Relaxed structures from a DFT study of In on Al's site at the 1/2⟨110⟩ edge dislocation in Al (Fm-3m)

They can include metastable forms and reference structures, such as a clean host or a free molecule. Learned potentials proposed many of the starting structures, and made any amorphous part.

The defect in the dipole's cell (Al743In), relaxed in PBEsol with the first 506 atoms held:
744
Lattice="44.2214 0 0 0.0733 27.8419 2.4589 0 0 9.8355" pbc="T T T"
Al 5.705 1.381 0.748
Al 17.616 1.38 0.744
Al 8.663 1.494 0.717
Al 11.652 1.538 0.703
Al 14.649 1.497 0.713
Al 23.516 1.069 0.798
Al 2.763 1.239 0.775
Al 20.571 1.227 0.774
Al 29.549 7.71 0.784
Al 32.38 7.662 0.786
Al 35.214 7.672 0.785
Al 38.047 7.735 0.78
Al 26.724 7.805 0.781
Al 40.875 7.838 0.775
Al 23.913 7.932 0.781
Al 43.688 7.966 0.775
Al 2.254 8.104 0.787
Al 21.132 8.079 0.795
Al 18.395 8.247 0.841
Al 4.997 8.258 0.827
Al 7.69 8.405 0.917
Al 15.707 8.394 0.939
Al 10.361 8.413 1.019
Al 13.035 8.398 1.031
Al 7.086 3.719 1.524
Al 16.238 3.718 1.517
Al 10.112 3.793 1.476
Al 13.195 3.79 1.47
Al 27.994 3.139 1.628
Al 25.085 3.265 1.61
Al 42.499 3.298 1.605
Al 1.188 3.435 1.587
Al 22.164 3.411 1.589
Al 4.118 3.578 1.564
Al 19.221 3.568 1.561
Al 30.992 10.008 1.591
Al 33.796 9.988 1.591
Al 36.602 10.023 1.591
Al 28.193 10.083 1.593
Al 39.405 10.11 1.591
Al 25.406 10.202 1.598
Al 42.198 10.234 1.595
Al 0.751 10.38 1.605
Al 22.637 10.352 1.61
Al 3.505 10.539 1.625
Al 19.889 10.521 1.634
Al 22.864 17.443 1.628
Al 3.306 17.599 1.646
Al 20.097 17.596 1.641
Al 6.101 17.719 1.649
Al 17.312 17.719 1.646
Al 8.904 17.8 1.65
Al 11.71 17.828 1.65
Al 14.514 17.8 1.649
Al 6.241 10.697 1.658
Al 17.155 10.689 1.668
Al 8.977 10.79 1.696
Al 11.7 10.8 1.716
Al 14.421 10.78 1.704
Al 11.655 6.036 2.095
Al 8.524 6.027 2.199
Al 14.783 6.018 2.173
Al 5.454 5.922 2.335
Al 17.883 5.912 2.322
Al 32.364 5.342 2.441
Al 29.497 5.393 2.436
Al 35.23 5.352 2.439
Al 38.097 5.42 2.431
Al 26.625 5.492 2.425
Al 40.967 5.527 2.42
Al 23.745 5.62 2.411
Al 43.842 5.652 2.407
Al 2.512 5.784 2.388
Al 20.845 5.761 2.386
Al 26.855 12.482 2.41
Al 24.095 12.63 2.425
Al 43.51 12.657 2.426
Al 2.047 12.819 2.445
Al 21.346 12.799 2.448
Al 1.468 26.739 2.443
Al 22.008 26.727 2.445
Al 4.394 26.88 2.424
Al 19.069 26.879 2.423
Al 7.321 27.003 2.404
Al 16.133 27.007 2.401
Al 4.802 12.976 2.467
Al 18.598 12.964 2.473
Al 7.563 13.094 2.491
Al 10.326 13.146 2.512
Al 13.083 13.143 2.515
Al 15.841 13.085 2.497
Al 21.592 19.866 2.459
Al 4.633 19.992 2.464
Al 18.784 19.995 2.46
Al 7.463 20.091 2.46
Al 10.297 20.148 2.455
Al 13.13 20.15 2.454
Al 15.961 20.096 2.456
Al 24.955 26.569 2.469
Al 22.045 1.147 3.245
Al 1.297 1.166 3.244
Al 4.233 1.311 3.221
Al 19.095 1.305 3.219
Al 7.181 1.444 3.191
Al 16.135 1.446 3.186
Al 10.153 1.526 3.166
Al 13.155 1.528 3.164
Al 30.964 7.679 3.245
Al 33.797 7.66 3.245
Al 36.631 7.697 3.241
Al 28.135 7.753 3.241
Al 39.463 7.782 3.236
Al 25.316 7.866 3.239
Al 42.284 7.9 3.233
Al 0.865 8.034 3.237
Al 22.517 8.003 3.244
Al 25.527 14.91 3.235
Al 24.986 0.992 3.268
Al 3.632 8.179 3.261
Al 19.757 8.16 3.271
Al 6.349 8.34 3.325
Al 17.047 8.333 3.343
Al 0.611 15.098 3.266
Al 22.78 15.08 3.26
Al 20.027 15.244 3.281
Al 3.373 15.255 3.282
Al 6.145 15.385 3.292
Al 17.263 15.379 3.293
Al 8.927 15.467 3.3
Al 11.709 15.494 3.305
Al 14.488 15.464 3.302
Al 23.22 22.108 3.301
Al 3.112 22.243 3.283
Al 20.329 22.245 3.282
Al 5.983 22.359 3.272
Al 8.851 22.444 3.263
Al 14.583 22.448 3.261
Al 17.453 22.364 3.269
Al 11.717 22.477 3.258
Al 9.027 8.428 3.433
Al 11.697 8.394 3.499
Al 14.37 8.41 3.452
Al 11.652 3.796 3.923
Al 2.65 3.506 4.036
Al 20.697 3.488 4.035
Al 17.735 3.647 4
Al 5.596 3.651 4.005
Al 8.59 3.769 3.958
Al 14.726 3.768 3.95
Al 32.394 9.991 4.05
Al 35.199 9.999 4.049
Al 38.005 10.061 4.05
Al 26.541 3.199 4.078
Al 23.627 3.337 4.059
Al 43.952 3.366 4.055
Al 29.592 10.04 4.051
Al 26.798 10.138 4.054
Al 40.803 10.168 4.051
Al 24.019 10.274 4.062
Al 43.587 10.305 4.057
Al 21.261 10.434 4.079
Al 2.13 10.458 4.072
Al 4.874 10.62 4.099
Al 18.521 10.609 4.109
Al 15.787 10.747 4.146
Al 7.609 10.757 4.136
Al 24.239 17.359 4.075
Al 1.915 17.529 4.102
Al 21.483 17.522 4.095
Al 4.702 17.663 4.107
Al 18.706 17.662 4.103
Al 7.502 17.765 4.108
Al 10.307 17.821 4.109
Al 13.113 17.821 4.108
Al 15.914 17.766 4.107
Al 21.895 24.46 4.102
Al 4.472 24.598 4.084
Al 18.979 24.6 4.082
Al 7.372 24.71 4.068
Al 16.072 24.715 4.065
Al 10.271 24.779 4.057
Al 13.17 24.782 4.056
Al 10.341 10.801 4.169
Al 13.059 10.794 4.173
Al 10.096 6.039 4.586
Al 13.213 6.032 4.57
Al 6.968 5.985 4.738
Al 16.353 5.978 4.715
Al 19.376 5.836 4.822
Al 3.973 5.853 4.828
Al 11.724 27.094 4.846
Al 33.797 5.339 4.899
Al 28.062 5.438 4.89
Al 30.931 5.361 4.898
Al 36.663 5.38 4.894
Al 39.532 5.47 4.885
Al 25.187 5.554 4.878
Al 42.403 5.588 4.873
Al 1.063 5.718 4.858
Al 22.299 5.689 4.859
Al 28.239 12.423 4.863
Al 25.473 12.552 4.875
Al 42.129 12.58 4.878
Al 0.669 12.738 4.894
Al 22.72 12.714 4.894
Al 3.424 12.899 4.914
Al 19.973 12.884 4.919
Al 6.181 13.042 4.938
Al 17.221 13.032 4.944
Al 22.986 19.793 4.912
Al 3.223 19.931 4.925
Al 20.191 19.933 4.919
Al 6.047 20.046 4.921
Al 17.374 20.05 4.917
Al 8.88 20.126 4.916
Al 14.546 20.129 4.914
Al 11.713 20.156 4.913
Al 23.481 26.648 4.915
Al 2.931 26.811 4.892
Al 20.538 26.804 4.893
Al 5.857 26.946 4.872
Al 17.601 26.947 4.871
Al 8.787 27.05 4.854
Al 14.664 27.054 4.852
Al 8.945 13.128 4.961
Al 14.462 13.121 4.967
Al 11.705 13.151 4.976
Al 8.663 1.494 5.635
Al 11.652 1.538 5.621
Al 14.649 1.497 5.631
Al 23.516 1.069 5.716
Al 2.763 1.239 5.692
Al 20.571 1.227 5.692
Al 5.705 1.381 5.666
Al 17.616 1.38 5.662
Al 29.549 7.71 5.702
Al 32.38 7.662 5.704
Al 35.214 7.672 5.702
Al 38.047 7.735 5.698
Al 26.724 7.805 5.698
Al 40.875 7.838 5.693
Al 23.913 7.932 5.698
Al 43.688 7.966 5.693
Al 2.254 8.104 5.704
Al 21.132 8.079 5.712
Al 4.997 8.258 5.745
Al 24.154 14.994 5.707
Al 1.99 15.178 5.734
Al 21.405 15.164 5.73
Al 4.758 15.325 5.746
Al 18.647 15.317 5.747
Al 21.772 22.178 5.749
Al 4.548 22.304 5.736
Al 18.89 22.308 5.734
Al 7.418 22.407 5.726
Al 16.018 22.412 5.723
Al 10.284 22.468 5.719
Al 13.15 22.47 5.718
Al 18.395 8.247 5.759
Al 7.69 8.405 5.835
Al 7.536 15.433 5.756
Al 15.876 15.428 5.757
Al 10.318 15.488 5.762
Al 13.099 15.486 5.763
Al 10.361 8.413 5.937
Al 13.035 8.397 5.948
Al 15.707 8.394 5.856
Al 7.086 3.719 6.442
Al 16.238 3.718 6.435
Al 10.112 3.792 6.393
Al 13.195 3.789 6.388
Al 27.994 3.139 6.546
Al 25.085 3.265 6.528
Al 42.499 3.298 6.522
Al 1.188 3.435 6.505
Al 22.164 3.411 6.507
Al 4.118 3.578 6.481
Al 19.221 3.568 6.479
Al 30.992 10.008 6.509
Al 33.796 9.988 6.508
Al 36.602 10.023 6.508
Al 28.193 10.083 6.511
Al 39.405 10.11 6.509
Al 25.406 10.202 6.516
Al 42.198 10.234 6.512
Al 0.751 10.38 6.522
Al 22.637 10.352 6.528
Al 3.505 10.539 6.543
Al 22.864 17.443 6.545
Al 20.435 24.532 6.55
Al 5.922 24.658 6.534
Al 17.525 24.662 6.532
Al 8.822 24.752 6.52
Al 11.72 24.79 6.514
Al 14.621 24.756 6.518
Al 19.889 10.521 6.552
Al 6.241 10.697 6.576
Al 17.155 10.689 6.586
Al 8.977 10.79 6.614
Al 11.7 10.8 6.634
Al 14.421 10.78 6.622
Al 3.306 17.599 6.564
Al 20.097 17.596 6.559
Al 6.101 17.719 6.567
Al 17.312 17.719 6.564
Al 8.904 17.8 6.567
Al 11.71 17.828 6.567
Al 14.514 17.8 6.566
Al 23.359 24.385 6.572
Al 3.02 24.534 6.551
Al 11.655 6.036 7.013
Al 8.525 6.027 7.116
Al 14.782 6.018 7.09
Al 17.883 5.912 7.24
Al 38.097 5.42 7.349
Al 26.625 5.492 7.343
Al 40.967 5.527 7.338
Al 23.745 5.62 7.328
Al 43.842 5.652 7.325
Al 2.512 5.784 7.306
Al 20.845 5.761 7.304
Al 5.454 5.922 7.253
Al 26.855 12.481 7.327
Al 24.095 12.63 7.343
Al 43.51 12.657 7.344
Al 4.394 26.88 7.342
Al 19.069 26.879 7.341
Al 7.321 27.003 7.321
Al 16.133 27.007 7.319
Al 10.255 27.081 7.307
Al 13.195 27.084 7.307
Al 32.364 5.342 7.358
Al 29.497 5.393 7.354
Al 35.23 5.352 7.356
Al 2.047 12.819 7.362
Al 21.346 12.799 7.365
Al 4.802 12.976 7.385
Al 18.598 12.964 7.391
Al 7.563 13.094 7.408
Al 10.326 13.146 7.43
Al 13.083 13.143 7.433
Al 15.841 13.085 7.415
Al 21.592 19.866 7.376
Al 4.633 19.992 7.382
Al 18.784 19.995 7.377
Al 7.463 20.091 7.377
Al 10.297 20.148 7.373
Al 13.13 20.15 7.372
Al 15.961 20.096 7.374
Al 24.955 26.569 7.387
Al 1.468 26.739 7.361
Al 22.008 26.727 7.363
Al 4.233 1.311 8.139
Al 19.095 1.305 8.136
Al 7.181 1.444 8.108
Al 16.135 1.446 8.104
Al 10.153 1.526 8.083
Al 13.154 1.528 8.081
Al 24.986 0.992 8.185
Al 22.045 1.147 8.163
Al 1.297 1.166 8.161
Al 30.964 7.68 8.162
Al 33.797 7.66 8.162
Al 36.631 7.697 8.159
Al 28.135 7.753 8.158
Al 39.463 7.782 8.153
Al 25.316 7.866 8.156
Al 42.284 7.9 8.15
Al 0.865 8.034 8.155
Al 22.518 8.003 8.161
Al 3.632 8.179 8.178
Al 19.757 8.159 8.188
Al 6.349 8.34 8.242
Al 25.527 14.91 8.153
Al 0.611 15.098 8.184
Al 22.78 15.08 8.178
Al 20.027 15.244 8.198
Al 3.373 15.255 8.199
Al 6.145 15.385 8.21
Al 17.263 15.379 8.211
Al 8.927 15.467 8.218
Al 11.709 15.494 8.223
Al 14.488 15.464 8.22
Al 23.22 22.108 8.219
Al 3.112 22.243 8.201
Al 20.329 22.245 8.2
Al 5.983 22.359 8.19
Al 8.851 22.444 8.18
Al 14.583 22.448 8.178
Al 17.453 22.364 8.187
Al 11.717 22.477 8.176
Al 17.047 8.334 8.26
Al 9.026 8.428 8.35
Al 11.697 8.394 8.416
Al 14.37 8.41 8.369
Al 11.652 3.796 8.841
Al 17.735 3.647 8.917
Al 5.597 3.651 8.922
Al 8.59 3.769 8.875
Al 14.726 3.768 8.867
Al 26.541 3.199 8.996
Al 23.627 3.337 8.976
Al 43.952 3.366 8.972
Al 2.649 3.506 8.953
Al 20.697 3.488 8.953
Al 29.592 10.04 8.968
Al 32.394 9.991 8.967
Al 35.199 9.999 8.967
Al 26.798 10.138 8.971
Al 38.005 10.061 8.967
Al 40.803 10.168 8.969
Al 24.019 10.274 8.979
Al 43.587 10.305 8.975
Al 21.261 10.434 8.996
Al 2.13 10.458 8.99
Al 4.874 10.62 9.017
Al 18.522 10.609 9.026
Al 24.239 17.359 8.993
Al 1.915 17.529 9.019
Al 21.483 17.522 9.012
Al 4.702 17.663 9.024
Al 18.706 17.662 9.021
Al 7.502 17.765 9.025
Al 10.307 17.821 9.026
Al 13.113 17.821 9.025
Al 15.914 17.766 9.024
Al 21.895 24.46 9.019
Al 4.472 24.598 9.001
Al 18.979 24.6 8.999
Al 7.372 24.71 8.985
Al 16.072 24.715 8.983
Al 10.271 24.779 8.975
Al 13.17 24.782 8.974
Al 15.787 10.747 9.063
Al 7.609 10.757 9.053
Al 10.341 10.801 9.086
Al 13.059 10.794 9.09
Al 10.095 6.039 9.503
Al 13.213 6.032 9.488
Al 16.352 5.978 9.631
Al 19.376 5.836 9.739
Al 3.973 5.853 9.745
Al 6.968 5.985 9.654
Al 33.797 5.339 9.816
Al 28.062 5.438 9.807
Al 30.931 5.361 9.815
Al 36.663 5.38 9.811
Al 39.532 5.47 9.802
Al 25.187 5.554 9.795
Al 42.403 5.588 9.79
Al 1.063 5.718 9.775
Al 22.299 5.689 9.777
Al 28.239 12.423 9.78
Al 25.473 12.552 9.792
Al 42.129 12.58 9.795
Al 0.669 12.738 9.811
Al 22.72 12.714 9.812
Al 3.424 12.899 9.832
Al 19.973 12.884 9.837
Al 22.986 19.793 9.829
Al 3.223 19.932 9.842
Al 20.191 19.933 9.836
Al 6.047 20.046 9.838
Al 17.374 20.05 9.834
Al 8.88 20.126 9.833
Al 14.546 20.129 9.831
Al 11.713 20.156 9.83
Al 23.481 26.648 9.833
Al 2.931 26.811 9.81
Al 20.538 26.804 9.81
Al 5.857 26.946 9.79
Al 17.601 26.948 9.788
Al 8.787 27.05 9.771
Al 11.724 27.094 9.764
Al 14.664 27.054 9.77
Al 6.181 13.042 9.855
Al 17.221 13.032 9.861
Al 8.945 13.128 9.878
Al 14.462 13.122 9.884
Al 11.705 13.151 9.893
Al 24.154 14.994 10.624
Al 21.405 15.164 10.648
Al 7.418 22.407 10.643
Al 16.018 22.412 10.64
Al 10.284 22.468 10.636
Al 13.15 22.47 10.635
Al 1.99 15.178 10.651
Al 4.758 15.325 10.664
Al 18.647 15.317 10.664
Al 7.536 15.433 10.673
Al 15.876 15.428 10.674
Al 10.318 15.488 10.68
Al 13.099 15.486 10.681
Al 21.772 22.178 10.667
Al 4.548 22.304 10.654
Al 18.89 22.308 10.651
Al 17.525 24.662 11.449
Al 8.822 24.751 11.437
Al 11.72 24.79 11.431
Al 14.621 24.756 11.435
Al 23.359 24.385 11.489
Al 3.02 24.534 11.468
Al 20.435 24.532 11.468
Al 5.922 24.658 11.452
Al 10.255 27.081 12.225
Al 13.195 27.084 12.224
Al 32.327 0.725 0.841
Al 35.264 0.727 0.838
Al 29.385 0.803 0.835
Al 38.2 0.827 0.821
Al 26.451 0.923 0.819
Al 41.131 0.959 0.807
Al 44.057 1.097 0.793
Al 31.073 17.018 1.545
Al 33.787 16.967 1.529
Al 33.798 3.024 1.638
Al 30.899 3.054 1.636
Al 36.695 3.07 1.629
Al 39.596 3.174 1.616
Al 36.531 16.995 1.555
Al 28.342 17.111 1.575
Al 39.26 17.139 1.595
Al 25.61 17.274 1.605
Al 41.997 17.298 1.622
Al 0.531 17.454 1.638
Al 35.115 19.282 2.241
Al 32.462 19.4 2.234
Al 29.792 19.405 2.315
Al 32.402 12.319 2.397
Al 35.187 12.324 2.398
Al 29.624 12.373 2.401
Al 37.972 12.388 2.405
Al 40.748 12.506 2.413
Al 37.791 19.419 2.359
Al 27.105 19.55 2.4
Al 40.5 19.58 2.429
Al 24.371 19.715 2.444
Al 43.251 19.729 2.458
Al 1.82 19.865 2.466
Al 30.863 26.318 2.518
Al 33.872 26.259 2.518
Al 36.862 26.326 2.496
Al 27.897 26.427 2.497
Al 39.829 26.462 2.475
Al 42.768 26.602 2.458
Al 33.795 14.643 3.19
Al 31.035 14.677 3.195
Al 36.56 14.677 3.206
Al 28.277 14.767 3.214
Al 39.326 14.783 3.226
Al 42.079 14.938 3.249
Al 33.799 0.714 3.297
Al 30.849 0.765 3.302
Al 36.73 0.768 3.286
Al 27.916 0.86 3.288
Al 39.671 0.896 3.276
Al 42.595 1.028 3.26
Al 26.13 21.96 3.338
Al 41.588 21.984 3.312
Al 0.249 22.114 3.294
Al 29.134 21.827 3.438
Al 38.687 21.846 3.356
In 35.455 21.784 3.514
Al 32.192 21.771 3.576
Al 32.434 16.994 3.993
Al 35.157 16.978 4.002
Al 29.707 17.05 4.018
Al 37.898 17.05 4.034
Al 26.976 17.188 4.05
Al 32.35 3.029 4.098
Al 35.246 3.039 4.093
Al 29.446 3.095 4.093
Al 38.144 3.116 4.082
Al 41.048 3.237 4.07
Al 40.627 17.22 4.069
Al 43.373 17.377 4.09
Al 39.969 24.2 4.137
Al 24.82 24.309 4.125
Al 42.891 24.333 4.114
Al 1.574 24.468 4.1
Al 33.762 24.039 4.248
Al 30.748 24.057 4.204
Al 37.036 24.093 4.187
Al 27.769 24.158 4.158
Al 31.122 19.377 4.728
Al 33.787 19.374 4.7
Al 36.47 19.314 4.789
Al 28.45 19.465 4.821
Al 31.013 12.341 4.857
Al 33.795 12.314 4.856
Al 36.58 12.349 4.861
Al 39.361 12.443 4.868
Al 39.139 19.507 4.86
Al 25.743 19.634 4.886
Al 41.87 19.657 4.906
Al 0.421 19.797 4.923
Al 26.422 26.497 4.941
Al 41.306 26.534 4.926
Al 44.232 26.672 4.909
Al 32.336 26.303 4.99
Al 35.37 26.264 4.962
Al 29.371 26.371 4.97
Al 38.37 26.409 4.953
Al 32.416 14.659 5.649
Al 35.264 0.733 5.749
Al 38.198 0.824 5.738
Al 26.451 0.923 5.737
Al 41.132 0.959 5.727
Al 44.057 1.097 5.711
Al 29.655 14.714 5.663
Al 35.177 14.655 5.657
Al 37.943 14.726 5.677
Al 26.9 14.833 5.684
Al 40.703 14.858 5.697
Al 43.455 15.017 5.717
Al 1.683 22.179 5.747
Al 32.33 0.722 5.758
Al 29.383 0.804 5.756
Al 27.616 21.888 5.837
Al 40.13 21.917 5.79
Al 24.666 22.034 5.774
Al 43.031 22.049 5.76
Al 37.145 21.775 5.944
Al 30.668 21.783 5.974
Al 33.756 21.762 6.104
Al 36.694 3.07 6.547
Al 39.595 3.172 6.534
Al 31.073 17.013 6.462
Al 33.798 16.997 6.453
Al 36.525 17.011 6.484
Al 28.341 17.109 6.493
Al 39.261 17.137 6.511
Al 25.609 17.273 6.523
Al 41.997 17.299 6.539
Al 33.798 3.023 6.556
Al 30.9 3.052 6.554
Al 0.531 17.453 6.556
Al 35.429 23.975 6.628
Al 29.257 24.096 6.642
Al 38.489 24.125 6.616
Al 26.292 24.231 6.599
Al 41.429 24.266 6.584
Al 0.122 24.4 6.565
Al 32.259 24.029 6.686
Al 29.787 19.402 7.233
Al 32.451 19.383 7.157
Al 35.125 19.399 7.165
Al 32.403 12.321 7.314
Al 35.187 12.325 7.317
Al 29.625 12.374 7.318
Al 37.971 12.39 7.323
Al 40.747 12.507 7.331
Al 37.802 19.409 7.29
Al 27.102 19.549 7.319
Al 40.501 19.582 7.347
Al 24.37 19.715 7.362
Al 43.252 19.729 7.376
Al 1.82 19.865 7.383
Al 30.854 26.324 7.445
Al 33.871 26.255 7.421
Al 36.862 26.319 7.405
Al 27.898 26.428 7.415
Al 39.835 26.464 7.398
Al 42.768 26.602 7.376
Al 31.035 14.678 8.113
Al 33.796 14.651 8.107
Al 36.56 14.682 8.126
Al 28.277 14.766 8.132
Al 39.324 14.787 8.145
Al 33.797 0.714 8.218
Al 30.857 0.754 8.216
Al 36.732 0.771 8.206
Al 27.917 0.859 8.207
Al 39.665 0.889 8.191
Al 42.594 1.027 8.178
Al 42.079 14.937 8.166
Al 41.585 21.984 8.229
Al 0.248 22.114 8.211
Al 38.664 21.845 8.285
Al 26.131 21.961 8.256
Al 29.135 21.827 8.359
Al 32.209 21.77 8.488
Al 35.458 21.774 8.466
Al 32.436 16.998 8.912
Al 35.158 17.002 8.919
Al 29.708 17.051 8.936
Al 32.349 3.029 9.015
Al 35.246 3.037 9.012
Al 29.447 3.092 9.009
Al 38.145 3.117 9
Al 41.047 3.235 8.986
Al 37.894 17.065 8.957
Al 26.976 17.188 8.968
Al 40.626 17.219 8.986
Al 43.372 17.376 9.008
Al 24.821 24.309 9.043
Al 42.888 24.333 9.032
Al 1.573 24.468 9.018
Al 33.85 23.996 9.097
Al 30.759 24.053 9.128
Al 36.97 24.051 9.06
Al 27.771 24.158 9.077
Al 39.959 24.197 9.058
Al 31.124 19.379 9.646
Al 33.793 19.396 9.595
Al 36.454 19.38 9.683
Al 28.451 19.466 9.739
Al 31.012 12.339 9.774
Al 33.794 12.314 9.773
Al 36.58 12.349 9.778
Al 39.361 12.442 9.785
Al 39.142 19.5 9.781
Al 25.744 19.634 9.804
Al 41.871 19.657 9.824
Al 0.421 19.798 9.84
Al 41.302 26.532 9.845
Al 44.23 26.671 9.827
Al 32.367 26.277 9.895
Al 35.369 26.289 9.867
Al 29.374 26.368 9.89
Al 38.348 26.388 9.861
Al 26.425 26.496 9.859
Al 29.655 14.715 10.581
Al 32.412 14.651 10.565
Al 35.177 14.653 10.57
Al 37.946 14.721 10.592
Al 26.901 14.833 10.601
Al 40.703 14.859 10.614
Al 43.455 15.017 10.635
Al 37.186 21.792 10.746
Al 40.141 21.917 10.703
Al 24.667 22.034 10.691
Al 43.032 22.05 10.678
Al 1.683 22.179 10.665
Al 27.619 21.889 10.756
Al 30.68 21.788 10.891
Al 33.76 21.778 10.897
Al 35.428 24.032 11.495
Al 38.469 24.125 11.526
Al 26.293 24.232 11.516
Al 41.425 24.266 11.501
Al 0.121 24.401 11.483
Al 32.298 24.023 11.592
Al 29.262 24.095 11.558
